Relaxed structures from a DFT study of an O vacancy holding one H in amorphous In-Zn oxide (In:Zn = 1:1)

They can include metastable forms and reference structures, such as a clean host or a free molecule. Learned potentials proposed many of the starting structures, and made any amorphous part.

A periodic cell (HIn36O89Zn36, charge +1), relaxed in HSE06:
162
Lattice="12.7562 0 0 0 12.7562 0 0 0 12.7562" pbc="T T T"
In 8.461 6 0.18
O 0.471 7.021 0.177
In 4.751 7.684 0.221
In 8.991 0.878 0.376
O 10.914 12.326 0.361
O 6.866 1.605 0.515
O 2.189 3.83 0.563
O 6.934 7.307 0.737
O 3.892 11.161 0.819
O 3.495 1.091 0.893
Zn 4.159 4.383 0.889
In 5.48 12.738 0.894
O 10.412 6.132 1.004
In 10.955 4.134 1.22
In 11.096 10.366 1.191
In 2.077 12.282 1.191
O 10.394 2.147 1.29
O 3.765 6.168 1.271
O 9.153 9.557 1.3
O 6.668 10.954 1.269
O 0.549 10.61 1.353
O 8.05 4.458 1.512
Zn 11.801 0.774 1.596
O 0.857 1.267 1.949
Zn 6.81 3.033 1.853
O 4.943 8.371 2.229
O 8.622 0.295 2.312
In 0.18 6.813 2.256
O 11.694 8.472 2.336
Zn 5.051 10.288 2.285
O 4.944 3.417 2.449
O 12.742 4.65 2.391
In 1.628 3.361 2.48
Zn 4.013 1.735 2.709
In 8.273 11.042 2.676
In 6.785 7.452 2.831
O 1.807 7.971 2.867
O 5.155 0.253 3.071
In 3.588 7.026 3.156
In 1.017 9.811 3.18
O 8.711 6.715 3.335
In 9.821 8.552 3.285
O 10.356 10.646 3.254
In 9.727 1.699 3.448
O 10.346 3.778 3.369
Zn 8.641 4.739 3.366
O 2.071 11.728 3.383
O 11.496 0.446 3.619
O 7.688 9.198 3.578
O 7.642 2.516 3.655
O 5.436 6.098 3.882
Zn 6.809 0.619 3.977
O 2.541 2.048 3.971
O 2.603 4.809 4.025
In 0.804 0.717 4.084
Zn 4.602 4.314 4.129
O 4.951 10.353 4.201
In 11.933 4.502 4.442
Zn 3.848 11.863 4.376
O 0.002 6.419 4.494
O 7.729 11.771 4.627
Zn 11.243 11.489 4.719
O 12.685 9.69 4.898
O 0.199 2.708 5.01
Zn 8.71 6.794 5.316
In 6.664 9.935 5.328
Zn 1.816 6.298 5.405
O 3.353 7.481 5.388
O 8.475 4.837 5.496
O 10.077 8.219 5.491
O 9.536 1.618 5.618
Zn 5.263 6.961 5.614
Zn 12.014 7.919 5.584
In 7.778 2.868 5.733
In 2.232 3.32 5.759
O 7.057 7.773 5.753
O 0.498 12.377 5.873
O 6.711 1.077 5.974
O 4.49 3.372 5.975
O 3.71 12.673 6.177
Zn 11.351 2.225 6.254
Zn 1.005 10.443 6.252
Zn 4.894 1.432 6.369
O 11.211 4.249 6.402
O 10.45 11.459 6.495
In 8.508 12.486 6.502
O 1.692 5.022 6.879
Zn 1.942 0.287 7.009
Zn 3.653 8.574 7.037
Zn 9.766 9.584 6.959
O 5.322 9.691 7.029
O 8.01 10.418 6.965
O 2.63 10.257 7.214
Zn 9.554 4.548 7.292
O 12.515 7.131 7.288
Zn 12.513 5.232 7.448
O 5.423 6.362 7.424
O 1.98 2.179 7.524
Zn 7.322 6.96 7.478
O 7.131 3.364 7.672
In 5.324 4.37 7.771
O 11.503 1.303 7.906
O 12.729 10.055 7.933
In 4.353 11.376 7.905
In 11.89 11.964 7.97
O 8.805 6.024 8.225
Zn 6.87 9.792 8.383
O 8.328 0.492 8.5
O 4.606 0.848 8.458
O 1.042 12.645 8.741
Zn 1.918 4.83 8.88
O 3.626 8.029 8.937
In 12.12 8.25 8.932
O 10.143 9.006 8.907
Zn 7.082 1.963 9.021
Zn 3.319 2.193 9.012
O 12.733 4.081 9.041
Zn 1.739 10.163 8.968
O 9.686 3.438 9.085
O 3.731 4.056 9.052
O 7.247 8.071 9.149
H 5.17 0.7 9.233
In 0.383 2.007 9.155
O 5.99 11.24 9.219
In 10.046 1.301 9.547
Zn 8.009 4.477 9.63
In 5.429 7.216 9.564
O 6.213 5.162 9.68
In 9.179 7.288 9.843
O 3.238 11.154 9.845
O 10.982 11.944 9.876
O 11.28 6.706 10.221
O 0.939 8.85 10.201
In 11.077 4.458 10.392
In 7.368 12.213 10.397
Zn 2.08 12.598 10.426
O 2.197 1.784 10.533
Zn 10.192 10.305 10.526
O 1.761 5.65 10.577
In 2.534 7.498 10.642
O 11.766 1.722 10.708
Zn 4.636 4.644 10.754
O 9.058 5.2 11.094
O 8.698 0.935 11.15
O 4.413 6.534 11.244
O 8.424 10.643 11.167
Zn 6.161 2.04 11.447
In 4.432 10.649 11.496
Zn 11.985 12.67 11.467
O 5.557 12.534 11.558
O 5.746 9.076 11.706
O 9.116 7.844 11.822
O 1.092 11.911 11.943
O 11.567 9.493 12.012
O 4.712 3.297 12.068
O 2.944 8.973 12.099
Zn 2.926 2.336 12.24
O 11.996 4.326 12.195
In 0.956 9.711 12.191
Zn 1.015 5.131 12.284
In 11.252 7.37 12.279
In 7.67 9.32 12.591

A periodic cell (HIn36O89Zn36, charge +1), relaxed in r2SCAN:
162
Lattice="12.7562 0 0 0 12.7562 0 0 0 12.7562" pbc="T T T"
In 8.442 5.926 0.165
O 0.514 7.161 0.159
In 4.666 7.656 0.222
In 8.954 0.89 0.344
O 10.852 12.377 0.308
O 2.386 3.863 0.449
O 6.846 1.593 0.691
O 6.916 7.24 0.754
O 3.886 11.153 0.778
O 3.552 1.11 0.89
Zn 4.264 4.579 0.909
O 10.407 6.141 1.035
In 5.48 12.672 0.971
In 2.064 12.314 1.144
O 10.377 2.163 1.242
In 10.99 4.145 1.222
In 11.07 10.4 1.167
O 3.517 6.254 1.327
O 9.166 9.498 1.329
O 0.511 10.649 1.334
O 6.65 10.878 1.307
Zn 11.81 0.814 1.538
O 8.125 4.414 1.575
O 0.866 1.328 1.886
Zn 6.779 3.107 1.923
O 4.959 8.34 2.221
O 8.643 0.273 2.302
In 0.254 6.852 2.254
Zn 4.98 10.246 2.262
In 1.746 3.422 2.396
O 0.061 4.674 2.358
O 11.741 8.508 2.358
O 4.905 3.469 2.474
Zn 4.032 1.756 2.72
In 8.273 11.027 2.682
In 6.795 7.434 2.851
O 1.821 8.074 2.898
O 5.125 0.251 3.135
In 3.571 7.088 3.238
In 0.945 9.872 3.189
In 9.857 8.547 3.301
O 10.365 10.665 3.266
O 2.051 11.774 3.347
In 9.729 1.69 3.439
O 10.403 3.758 3.381
Zn 8.725 4.761 3.398
O 8.734 6.715 3.38
O 11.509 0.454 3.564
O 7.701 9.189 3.609
O 7.613 2.483 3.703
O 5.422 6.116 3.924
Zn 6.781 0.652 4.005
O 2.55 2.09 3.953
O 2.594 4.855 4.045
In 0.815 0.759 4.056
Zn 4.576 4.345 4.169
O 4.876 10.302 4.17
In 12.023 4.505 4.426
Zn 3.812 11.839 4.369
O 0.032 6.455 4.492
O 7.663 11.787 4.614
Zn 11.325 11.494 4.712
O 12.656 9.719 4.942
O 0.2 2.677 5.042
In 6.617 9.937 5.307
Zn 8.691 6.823 5.354
O 8.495 4.845 5.514
Zn 1.815 6.328 5.465
O 3.347 7.524 5.467
O 10.081 8.21 5.524
O 9.526 1.601 5.639
Zn 12.026 7.932 5.602
Zn 5.225 6.931 5.691
In 7.771 2.903 5.77
In 2.222 3.309 5.807
O 7.011 7.777 5.782
O 0.457 12.383 5.851
O 4.501 3.413 5.966
O 6.676 1.089 6.083
O 3.639 12.676 6.124
Zn 4.721 1.482 6.316
Zn 11.366 2.226 6.254
Zn 1.02 10.456 6.273
O 11.27 4.257 6.383
In 8.576 12.419 6.423
O 10.457 11.419 6.462
O 1.699 5.027 6.9
Zn 1.898 0.301 7.014
Zn 9.773 9.551 6.991
O 5.295 9.843 7
O 8.009 10.385 6.961
Zn 3.666 8.689 7.069
Zn 9.644 4.582 7.267
O 12.539 7.135 7.29
O 2.618 10.343 7.277
Zn 12.539 5.244 7.486
O 5.462 6.312 7.485
Zn 7.335 6.921 7.48
O 2.028 2.154 7.574
O 7.101 3.272 7.783
O 11.467 1.302 7.909
In 5.289 4.322 7.859
O 12.677 10.057 7.918
In 4.378 11.543 7.971
In 11.833 11.965 7.982
Zn 6.714 1.39 8.177
O 8.824 5.998 8.211
O 4.851 0.967 8.327
Zn 6.809 9.716 8.317
O 8.289 0.323 8.503
O 1 12.574 8.761
Zn 1.94 4.779 8.927
O 3.768 8.12 8.944
O 10.15 9.018 8.934
O 9.716 3.442 9.009
O 12.737 4.066 9.037
In 12.15 8.245 8.956
Zn 1.664 10.347 8.997
In 0.409 2.003 9.133
O 3.711 4.096 9.133
O 7.273 8.046 9.143
Zn 3.646 2.128 9.331
O 5.941 11.044 9.368
In 9.935 1.357 9.512
Zn 8.055 4.394 9.562
In 5.481 7.149 9.649
O 6.286 5.095 9.776
In 9.198 7.264 9.83
O 3.249 11.272 9.865
O 10.862 12.012 9.891
O 11.277 6.691 10.218
O 0.965 8.942 10.188
In 7.44 12.053 10.344
In 11.127 4.384 10.431
O 2.096 1.806 10.53
O 1.565 5.803 10.483
In 2.564 7.546 10.539
Zn 2.053 12.643 10.478
Zn 10.255 10.279 10.567
O 11.652 1.802 10.694
Zn 4.852 4.51 10.988
O 8.312 1.161 11.105
O 4.726 2.553 11.062
O 9.1 5.06 11.115
O 4.343 6.448 11.251
O 8.547 10.682 11.347
In 4.52 10.626 11.405
Zn 11.968 12.729 11.434
Zn 6.292 1.715 11.595
O 5.747 12.46 11.631
O 5.772 8.985 11.684
O 9.086 7.776 11.823
O 1.023 11.926 11.937
O 11.542 9.485 12
O 2.994 8.976 12.065
Zn 3.057 2.307 12.179
O 12.102 4.408 12.236
In 0.962 9.618 12.245
Zn 1.125 5.212 12.258
In 11.246 7.341 12.283
In 7.664 9.25 12.629
H 5.539 4.448 12.675

A periodic cell (HIn36O89Zn36, charge +1), relaxed in HSE06:
162
Lattice="12.7562 0 0 0 12.7562 0 0 0 12.7562" pbc="T T T"
In 8.437 5.932 0.157
O 0.478 7.071 0.195
In 4.7 7.673 0.207
O 10.856 12.361 0.321
In 8.96 0.886 0.354
O 2.376 3.86 0.484
O 6.854 1.582 0.71
O 6.936 7.26 0.746
O 3.887 11.169 0.792
O 3.547 1.104 0.894
Zn 4.244 4.593 0.94
O 10.391 6.09 0.989
In 5.479 12.681 0.984
O 10.374 2.165 1.235
In 11.018 4.127 1.201
In 11.079 10.39 1.181
In 2.072 12.314 1.164
O 3.555 6.299 1.327
O 9.164 9.532 1.338
O 0.518 10.634 1.34
O 6.669 10.931 1.343
Zn 11.794 0.804 1.557
O 8.071 4.45 1.572
O 0.863 1.305 1.89
Zn 6.774 3.105 1.934
O 4.988 8.368 2.204
O 8.682 0.27 2.304
In 0.247 6.844 2.274
O 11.704 8.472 2.333
Zn 5.025 10.267 2.281
In 1.727 3.41 2.411
O 0.051 4.657 2.361
O 4.898 3.468 2.481
Zn 4.028 1.755 2.723
In 8.291 11.038 2.702
In 6.809 7.448 2.831
O 1.807 8.06 2.926
O 5.124 0.256 3.144
In 3.602 7.155 3.215
In 0.971 9.874 3.185
In 9.855 8.563 3.311
O 10.383 10.661 3.271
O 2.056 11.764 3.347
In 9.729 1.695 3.441
O 10.399 3.754 3.367
Zn 8.74 4.78 3.367
O 8.736 6.734 3.363
O 11.506 0.466 3.576
O 7.703 9.195 3.616
O 7.622 2.468 3.703
O 2.533 2.08 3.945
O 5.42 6.139 3.896
Zn 6.781 0.643 4.022
In 0.811 0.757 4.048
O 2.571 4.821 4.048
Zn 4.551 4.368 4.158
O 4.896 10.308 4.19
In 12.007 4.488 4.421
Zn 3.817 11.837 4.386
O 0.02 6.427 4.487
O 7.681 11.787 4.631
Zn 11.334 11.497 4.724
O 12.681 9.7 4.921
O 0.194 2.678 5.026
Zn 8.689 6.828 5.331
In 6.628 9.937 5.321
Zn 1.842 6.295 5.42
O 3.363 7.519 5.436
O 8.5 4.842 5.506
O 10.087 8.214 5.512
O 9.524 1.598 5.634
Zn 12.03 7.916 5.598
Zn 5.243 6.934 5.67
In 7.787 2.899 5.751
In 2.205 3.301 5.804
O 7.025 7.782 5.796
O 0.462 12.381 5.825
O 4.477 3.404 5.955
O 6.681 1.095 6.078
O 3.644 12.665 6.149
Zn 4.722 1.477 6.328
Zn 11.37 2.216 6.258
Zn 0.994 10.462 6.283
O 11.267 4.247 6.377
In 8.585 12.415 6.437
O 10.461 11.426 6.477
O 1.699 5.026 6.885
Zn 1.887 0.296 7.014
Zn 3.65 8.699 7.047
Zn 9.773 9.55 6.992
O 5.293 9.839 7.008
O 8.01 10.386 6.967
Zn 9.642 4.59 7.26
O 12.504 7.132 7.303
O 2.612 10.349 7.276
O 5.478 6.265 7.443
Zn 12.549 5.235 7.465
Zn 7.341 6.913 7.487
O 1.981 2.15 7.553
O 7.108 3.275 7.745
In 5.284 4.287 7.828
O 11.472 1.291 7.915
O 12.656 10.055 7.919
In 4.384 11.539 7.979
In 11.822 11.959 8.011
Zn 6.73 1.391 8.155
O 8.843 6.013 8.213
O 4.861 0.979 8.332
Zn 6.807 9.71 8.331
O 8.308 0.338 8.508
O 0.995 12.554 8.76
Zn 1.948 4.782 8.923
O 3.724 8.048 8.901
O 10.143 8.996 8.945
O 9.727 3.446 9.034
O 12.736 4.073 9.041
In 12.14 8.24 8.959
Zn 1.661 10.344 8.985
In 0.407 2.01 9.135
O 3.718 4.082 9.104
O 7.233 8.021 9.159
O 5.968 11.087 9.341
Zn 3.67 2.129 9.366
In 9.948 1.362 9.521
Zn 8.054 4.408 9.54
In 5.437 7.081 9.553
O 6.267 5.064 9.734
In 9.183 7.258 9.855
O 3.264 11.266 9.874
O 10.855 11.989 9.895
O 11.277 6.706 10.245
O 0.957 8.939 10.181
In 11.119 4.441 10.41
In 7.438 12.065 10.358
O 2.099 1.797 10.524
O 1.614 5.798 10.497
Zn 2.045 12.638 10.466
In 2.566 7.556 10.551
Zn 10.239 10.262 10.572
O 11.671 1.755 10.676
Zn 4.859 4.524 10.986
O 8.326 1.147 11.123
O 4.717 2.567 11.092
O 9.072 5.131 11.08
O 4.377 6.492 11.233
O 8.532 10.684 11.337
In 4.5 10.656 11.447
Zn 11.954 12.709 11.44
Zn 6.274 1.712 11.63
O 5.747 12.465 11.645
O 9.103 7.808 11.834
O 5.769 9.073 11.77
O 1.038 11.923 11.947
O 11.563 9.486 12.019
O 2.966 8.992 12.058
Zn 3.037 2.313 12.193
O 12.089 4.336 12.2
In 0.965 9.688 12.208
Zn 1.09 5.201 12.252
In 11.244 7.357 12.309
In 7.678 9.272 12.64
H 5.522 4.477 12.677
